Relaxed structures: Hf2CoGe

In Hf2CoGe, every Co atom was replaced by Ru or Pt. Each began in the structure of Hf2CoGe, and the atoms and the lattice relaxed within its symmetry.

Hf2CoGe (P21/m), relaxed in PBEsol:
{"group": "P2_1/m", "cell": {"a": 5.32, "b": 3.715, "c": 7.31, "beta": 111.26}, "sites": [["Co", "2e", 0.1343, 0.75, 0.7908], ["Ge", "2e", 0.3749, 0.25, 0.7093], ["Hf", "2e", 0.1868, 0.75, 0.4081], ["Hf", "2e", 0.2611, 0.25, 0.0582]]}

Hf2CoGe (P21/m), relaxed in HSE06:
{"group": "P2_1/m", "cell": {"a": 5.319, "b": 3.75, "c": 7.396, "beta": 110.17}, "sites": [["Co", "2e", 0.1211, 0.75, 0.786], ["Ge", "2e", 0.3738, 0.25, 0.712], ["Hf", "2e", 0.1837, 0.75, 0.4081], ["Hf", "2e", 0.2543, 0.25, 0.0584]]}

Hf2CoGe (P21/m), relaxed in HISS:
{"group": "P2_1/m", "cell": {"a": 5.295, "b": 3.755, "c": 7.364, "beta": 110.25}, "sites": [["Co", "2e", 0.121, 0.75, 0.7852], ["Ge", "2e", 0.3736, 0.25, 0.712], ["Hf", "2e", 0.1829, 0.75, 0.4077], ["Hf", "2e", 0.2531, 0.25, 0.0585]]}

Hf2RuGe (P21/m), unstable to distortion according to a learned potential, relaxed in PBEsol:
{"group": "P2_1/m", "cell": {"a": 5.379, "b": 4.135, "c": 6.914, "beta": 110.84}, "sites": [["Ge", "2e", 0.317, 0.25, 0.7129], ["Hf", "2e", 0.1954, 0.75, 0.9376], ["Hf", "2e", 0.2306, 0.75, 0.412], ["Ru", "2e", 0.3482, 0.25, 0.2087]]}

Hf2RuGe (P21/m), unstable to distortion according to a learned potential, relaxed in HSE06:
{"group": "P2_1/m", "cell": {"a": 5.421, "b": 4.194, "c": 6.947, "beta": 111.12}, "sites": [["Ge", "2e", 0.3153, 0.25, 0.7235], ["Hf", "2e", 0.1884, 0.75, 0.9383], ["Hf", "2e", 0.2407, 0.75, 0.4131], ["Ru", "2e", 0.3538, 0.25, 0.2057]]}

Hf2RuGe (P21/m), unstable to distortion according to a learned potential, relaxed in HISS:
{"group": "P2_1/m", "cell": {"a": 5.408, "b": 4.198, "c": 6.907, "beta": 111.1}, "sites": [["Ge", "2e", 0.3154, 0.25, 0.7274], ["Hf", "2e", 0.1851, 0.75, 0.9374], ["Hf", "2e", 0.2432, 0.75, 0.4136], ["Ru", "2e", 0.3556, 0.25, 0.2037]]}

Hf2PtGe (P21/m), relaxed in PBEsol:
{"group": "P2_1/m", "cell": {"a": 5.385, "b": 3.847, "c": 7.61, "beta": 110.0}, "sites": [["Ge", "2e", 0.3808, 0.25, 0.7014], ["Hf", "2e", 0.2011, 0.75, 0.4223], ["Hf", "2e", 0.2743, 0.25, 0.0699], ["Pt", "2e", 0.1333, 0.75, 0.7997]]}

Hf2PtGe (P21/m), relaxed in HSE06:
{"group": "P2_1/m", "cell": {"a": 5.408, "b": 3.833, "c": 7.753, "beta": 109.12}, "sites": [["Ge", "2e", 0.3794, 0.25, 0.7021], ["Hf", "2e", 0.1992, 0.75, 0.421], ["Hf", "2e", 0.2749, 0.25, 0.0674], ["Pt", "2e", 0.1307, 0.75, 0.798]]}

Hf2PtGe (P21/m), relaxed in HISS:
{"group": "P2_1/m", "cell": {"a": 5.383, "b": 3.827, "c": 7.74, "beta": 108.84}, "sites": [["Ge", "2e", 0.3803, 0.25, 0.7025], ["Hf", "2e", 0.1979, 0.75, 0.421], ["Hf", "2e", 0.2746, 0.25, 0.0665], ["Pt", "2e", 0.1313, 0.75, 0.7963]]}

Hf2PtGe (P21/m), held on the lattice of Hf2CoGe, relaxed in r2SCAN:
{"group": "P2_1/m", "cell": {"a": 5.328, "b": 3.719, "c": 7.408, "beta": 110.17}, "sites": [["Ge", "2e", 0.3823, 0.25, 0.7022], ["Hf", "2e", 0.2069, 0.75, 0.4234], ["Hf", "2e", 0.2777, 0.25, 0.073], ["Pt", "2e", 0.1309, 0.75, 0.7984]]}

Hf2PtGe (P21/m), held on the lattice of Hf2CoGe, relaxed in PBEsol:
{"group": "P2_1/m", "cell": {"a": 5.32, "b": 3.715, "c": 7.31, "beta": 111.27}, "sites": [["Ge", "2e", 0.3813, 0.25, 0.7026], ["Hf", "2e", 0.2102, 0.75, 0.4225], ["Hf", "2e", 0.2751, 0.25, 0.0751], ["Pt", "2e", 0.1353, 0.75, 0.7988]]}

Hf2PtGe (P21/m), held on the lattice of Hf2CoGe, relaxed in HSE06:
{"group": "P2_1/m", "cell": {"a": 5.319, "b": 3.75, "c": 7.396, "beta": 110.15}, "sites": [["Ge", "2e", 0.3793, 0.25, 0.7026], ["Hf", "2e", 0.2069, 0.75, 0.4225], ["Hf", "2e", 0.2763, 0.25, 0.0722], ["Pt", "2e", 0.1333, 0.75, 0.7983]]}

Hf2PtGe (P21/m), held on the lattice of Hf2CoGe, relaxed in HISS:
{"group": "P2_1/m", "cell": {"a": 5.296, "b": 3.756, "c": 7.364, "beta": 110.28}, "sites": [["Ge", "2e", 0.3789, 0.25, 0.7033], ["Hf", "2e", 0.207, 0.75, 0.4223], ["Hf", "2e", 0.276, 0.25, 0.0719], ["Pt", "2e", 0.1336, 0.75, 0.797]]}
